Relaxed structures: Cu2SiSSe2

Films of Cu2SiSSe2 with (100) faces were cut to different thicknesses. Each has the bulk's composition, and bare surfaces. Indices refer to the conventional cell of the ordered crystal (Cmc21). The in-plane lattice was held at the bulk's, and all atoms relaxed.

The (100) surface of Cu2SiSSe2 (Cmc21), 5.7 Å film, relaxed in HSE06 (VASP):
12
Lattice="6.2204 0 0 0 6.6328 0 0 0 16.7608" pbc="T T F"
Se 0.742 2.032 6.428
Se 3.852 4.601 6.428
Cu 3.014 2.43 7.028
Cu 6.124 4.203 7.028
S 4.145 0.959 8.38
Si 0.213 1.089 8.38
Si 3.323 5.543 8.38
S 1.035 5.674 8.38
Cu 3.014 2.43 9.733
Cu 6.124 4.203 9.733
Se 0.742 2.032 10.333
Se 3.852 4.601 10.333

The (100) surface of Cu2SiSSe2 (Cmc21), 5.7 Å film, relaxed in PBEsol (GPAW):
12
Lattice="6.2043 0 0 0 6.5423 0 0 0 16.7608" pbc="T T F"
Se 0.76 2.047 6.403
Se 3.862 4.495 6.403
Cu 2.985 2.394 7.076
Cu 6.087 4.148 7.076
S 4.124 0.973 8.38
Si 0.227 1.104 8.38
Si 3.329 5.438 8.38
S 1.022 5.57 8.38
Cu 2.985 2.394 9.685
Cu 6.087 4.148 9.685
Se 0.76 2.047 10.358
Se 3.862 4.495 10.358

The (100) surface of Cu2SiSSe2 (Cmc21), 5.7 Å film, relaxed in r2SCAN (VASP):
12
Lattice="6.2176 0 0 0 6.5768 0 0 0 16.7608" pbc="T T F"
Se 0.758 2.037 6.421
Se 3.867 4.54 6.421
Cu 3 2.414 7.071
Cu 6.109 4.163 7.071
S 4.133 0.973 8.38
Si 0.216 1.089 8.38
Si 3.325 5.488 8.38
S 1.024 5.604 8.38
Cu 3 2.414 9.69
Cu 6.109 4.163 9.69
Se 0.758 2.037 10.34
Se 3.867 4.54 10.34

The (100) surface of Cu2SiSSe2 (Cmc21), 11.4 Å film, relaxed in HSE06 (VASP):
24
Lattice="6.2204 0 0 0 6.6328 0 0 0 22.4439" pbc="T T F"
Se 0.724 2.057 6.413
Se 3.835 4.576 6.413
Cu 2.949 2.474 7.159
Cu 6.059 4.158 7.159
Si 0.166 1.077 8.322
Si 3.276 5.555 8.322
S 4.116 0.951 8.377
S 1.006 5.681 8.377
Cu 3.157 2.182 10.088
Cu 0.047 4.451 10.088
Se 0.756 2.128 10.209
Se 3.867 4.504 10.209
Se 3.867 1.188 12.235
Se 0.756 5.445 12.235
Cu 0.047 1.135 12.356
Cu 3.157 5.498 12.356
Si 3.277 2.239 14.122
S 1.006 2.365 14.066
S 4.116 4.268 14.066
Si 0.166 4.394 14.122
Cu 6.059 0.842 15.284
Cu 2.949 5.791 15.284
Se 3.835 1.259 16.03
Se 0.724 5.373 16.03

The (100) surface of Cu2SiSSe2 (Cmc21), 11.4 Å film, relaxed in PBEsol (GPAW):
24
Lattice="6.2043 0 0 0 6.5423 0 0 0 22.4439" pbc="T T F"
Se 0.746 2.095 6.458
Se 3.848 4.447 6.458
Cu 2.89 2.466 7.342
Cu 5.992 4.077 7.342
S 4.104 0.951 8.414
Si 0.177 1.1 8.373
Si 3.279 5.443 8.373
S 1.002 5.591 8.414
Cu 3.14 2.125 10.081
Cu 0.038 4.417 10.081
Se 0.781 2.151 10.289
Se 3.883 4.391 10.289
Se 3.883 1.12 12.155
Se 0.781 5.423 12.155
Cu 0.038 1.146 12.363
Cu 3.14 5.396 12.363
S 1.002 2.32 14.03
S 4.104 4.222 14.03
Si 3.28 2.171 14.071
Si 0.177 4.371 14.071
Cu 5.992 0.805 15.102
Cu 2.89 5.737 15.102
Se 3.848 1.176 15.986
Se 0.746 5.367 15.986

The (100) surface of Cu2SiSSe2 (Cmc21), 11.4 Å film, relaxed in r2SCAN (VASP):
24
Lattice="6.2176 0 0 0 6.5768 0 0 0 22.4439" pbc="T T F"
Se 0.744 2.078 6.445
Se 3.853 4.499 6.445
Cu 2.93 2.457 7.262
Cu 6.038 4.119 7.262
Si 0.167 1.083 8.35
Si 3.276 5.493 8.35
S 4.107 0.957 8.407
S 0.999 5.62 8.407
Cu 3.147 2.15 10.089
Cu 0.038 4.427 10.089
Se 0.77 2.137 10.249
Se 3.878 4.44 10.249
Se 3.878 1.152 12.195
Se 0.77 5.425 12.195
Cu 0.038 1.139 12.354
Cu 3.147 5.438 12.354
S 0.999 2.331 14.037
S 4.107 4.245 14.037
Si 3.276 2.205 14.094
Si 0.167 4.372 14.094
Cu 6.038 0.831 15.182
Cu 2.93 5.746 15.182
Se 3.853 1.211 15.999
Se 0.744 5.366 15.999

The (100) surface of Cu2SiSSe2 (Cmc21), 17.0 Å film, relaxed in HSE06 (VASP):
36
Lattice="6.2204 0 0 0 6.6328 0 0 0 28.1271" pbc="T T F"
Se 0.715 2.057 6.364
Se 3.825 4.575 6.364
Cu 2.939 2.472 7.106
Cu 6.049 4.161 7.106
S 4.109 0.951 8.329
Si 0.16 1.078 8.274
Si 3.27 5.555 8.274
S 0.999 5.681 8.329
Cu 3.15 2.185 10.037
Cu 0.04 4.447 10.037
Se 0.749 2.125 10.163
Se 3.859 4.507 10.163
Se 3.85 1.197 12.201
Se 0.739 5.436 12.201
Cu 0.033 1.134 12.315
Cu 3.143 5.499 12.315
S 0.966 2.34 14.064
Si 3.234 2.262 14.064
S 4.076 4.292 14.064
Si 0.124 4.371 14.064
Cu 0.033 1.134 15.812
Cu 3.143 5.499 15.812
Se 3.85 1.197 15.926
Se 0.739 5.436 15.926
Se 0.749 2.125 17.964
Se 3.859 4.507 17.964
Cu 3.15 2.185 18.09
Cu 0.04 4.447 18.09
S 4.109 0.951 19.798
S 0.999 5.681 19.798
Si 0.16 1.078 19.853
Si 3.27 5.555 19.853
Cu 2.939 2.472 21.021
Cu 6.049 4.161 21.021
Se 0.715 2.057 21.763
Se 3.825 4.575 21.763

The (100) surface of Cu2SiSSe2 (Cmc21), 17.0 Å film, relaxed in PBEsol (GPAW):
36
Lattice="6.2043 0 0 0 6.5423 0 0 0 28.1271" pbc="T T F"
Se 0.748 2.096 6.452
Se 3.85 4.447 6.452
Cu 2.893 2.463 7.337
Cu 5.996 4.08 7.337
S 4.103 0.951 8.42
Si 0.176 1.101 8.368
Si 3.278 5.441 8.368
S 1 5.591 8.42
Cu 3.138 2.128 10.081
Cu 0.036 4.414 10.081
Se 0.777 2.149 10.285
Se 3.879 4.393 10.285
Se 3.849 1.135 12.185
Se 0.747 5.407 12.185
Cu 0.01 1.142 12.341
Cu 3.112 5.4 12.341
Si 3.204 2.216 14.064
S 0.924 2.266 14.064
Si 0.102 4.326 14.064
S 4.026 4.276 14.064
Cu 0.01 1.142 15.786
Cu 3.112 5.4 15.786
Se 3.849 1.135 15.942
Se 0.747 5.407 15.942
Se 0.777 2.149 17.842
Se 3.879 4.393 17.842
Cu 3.138 2.128 18.046
Cu 0.036 4.414 18.046
S 4.103 0.951 19.707
S 1 5.591 19.707
Si 0.176 1.101 19.759
Si 3.278 5.441 19.759
Cu 2.893 2.463 20.79
Cu 5.996 4.08 20.79
Se 0.748 2.096 21.675
Se 3.85 4.447 21.675

The (100) surface of Cu2SiSSe2 (Cmc21), 17.0 Å film, relaxed in r2SCAN (VASP):
36
Lattice="6.2176 0 0 0 6.5768 0 0 0 28.1271" pbc="T T F"
Se 0.742 2.078 6.418
Se 3.851 4.499 6.418
Cu 2.927 2.456 7.236
Cu 6.036 4.12 7.236
Si 0.167 1.086 8.325
Si 3.275 5.491 8.325
S 4.106 0.957 8.384
S 0.997 5.62 8.384
Cu 3.143 2.149 10.058
Cu 0.034 4.428 10.058
Se 0.766 2.136 10.228
Se 3.874 4.441 10.228
Se 3.853 1.162 12.196
Se 0.745 5.415 12.196
Cu 0.018 1.143 12.328
Cu 3.127 5.434 12.328
Si 3.214 2.236 14.064
S 0.936 2.292 14.064
Si 0.105 4.341 14.064
S 4.045 4.285 14.064
Cu 0.018 1.143 15.799
Cu 3.127 5.434 15.799
Se 3.853 1.162 15.931
Se 0.745 5.415 15.931
Se 0.766 2.136 17.899
Se 3.874 4.441 17.899
Cu 3.143 2.149 18.069
Cu 0.034 4.428 18.069
S 4.106 0.957 19.744
S 0.997 5.62 19.744
Si 0.167 1.086 19.802
Si 3.275 5.491 19.802
Cu 2.927 2.456 20.891
Cu 6.036 4.12 20.891
Se 0.742 2.078 21.709
Se 3.851 4.499 21.709
